Relaxed surfaces of PNO (Cc)

Miller indices refer to the conventional cell with roughly a = 7.0 Å, b = 6.4 Å, c = 4.8 Å, beta = 137.5°. A slab's termination, or an adsorbate's site, needn't be the most stable one. Unless it was free, the lattice is the bulk crystal's, which may come from another functional.

A (100) slab (10 N, 10 O and 10 P atoms), relaxed in r2SCAN+rVV10 with the first 12 atoms held:
30
Lattice="4.9432 0 0 0 6.5078 0 0 0 25.0918" pbc="T T F"
O 0.225 1.211 11.401
O 2.697 5.296 11.401
N 3.22 2.773 11.902
N 0.748 3.734 11.902
P 4.736 2.538 12.19
P 2.264 3.97 12.19
O 0.048 2.042 13.691
O 2.52 4.465 13.691
N 3.043 0.481 14.193
N 0.571 6.027 14.193
P 4.559 0.716 14.48
P 2.087 5.792 14.48
O 3.149 5.335 6.755
N 1.191 3.695 7.223
N 3.586 2.766 7.477
P 2.728 4.15 7.486
P 0.119 2.844 7.849
O 0.528 1.934 9.056
O 2.821 4.444 9.128
N 3.378 0.485 9.637
N 0.9 5.979 9.643
P 4.894 0.666 9.91
P 2.435 5.765 9.883
O 4.826 1.32 15.973
O 2.335 5.336 15.97
N 2.805 2.832 16.433
P 4.331 2.754 16.428
N 0.407 3.835 16.673
P 1.972 4.138 17.015
O 2.258 4.556 18.372

A (20-1) slab (20 N, 20 O and 20 P atoms), relaxed in r2SCAN+rVV10 with the first 32 atoms held:
60
Lattice="6.4842 0 0 0 6.5078 0 0 0 31.1148" pbc="T T F"
P 1.705 0.716 11.194
P 4.947 3.97 11.194
O 1.454 2.042 12.058
N 5.421 2.773 12.072
O 4.696 5.296 12.058
N 2.178 6.027 12.072
P 0.212 2.538 12.94
P 3.454 5.792 12.94
N 3.928 0.481 13.818
O 6.446 1.211 13.804
N 0.686 3.734 13.818
O 3.203 4.465 13.804
P 5.204 0.716 14.686
P 1.961 3.97 14.686
O 4.953 2.042 15.55
N 2.435 2.773 15.565
O 1.711 5.296 15.55
N 5.677 6.027 15.565
P 3.711 2.538 16.432
P 0.469 5.792 16.432
N 0.942 0.481 17.311
O 3.46 1.211 17.296
N 4.184 3.734 17.311
O 0.218 4.465 17.296
P 2.218 0.716 18.178
P 5.46 3.97 18.178
O 1.967 2.042 19.042
O 5.209 5.296 19.042
N 5.934 2.773 19.057
N 2.692 6.027 19.057
P 0.725 2.538 19.924
P 3.967 5.792 19.924
O 4.74 0.583 6.256
P 4.869 6.492 7.562
N 6.255 5.851 8.03
N 2.696 2.929 8.139
N 3.667 5.573 8.1
P 2.978 4.393 8.74
O 4.752 1.368 8.751
P 3.548 2.156 9.221
P 0.318 5.679 9.445
O 1.696 4.918 9.465
N 3.767 3.564 10.169
O 2.913 1.139 10.264
O 6.095 4.486 10.295
N 0.412 0.441 10.381
N 4.456 0.559 20.687
O 0.459 1.21 20.764
N 1.343 3.548 20.925
O 3.664 4.621 20.938
P 5.76 0.49 21.55
P 2.537 3.916 21.847
N 6.26 5.639 22.017
N 3.514 2.857 22.579
O 5.553 1.41 22.856
P 4.994 2.856 22.999
O 1.966 4.794 22.997
P 0.358 5.158 23.412
N 6.067 3.716 23.615
O 0.443 5.986 24.602
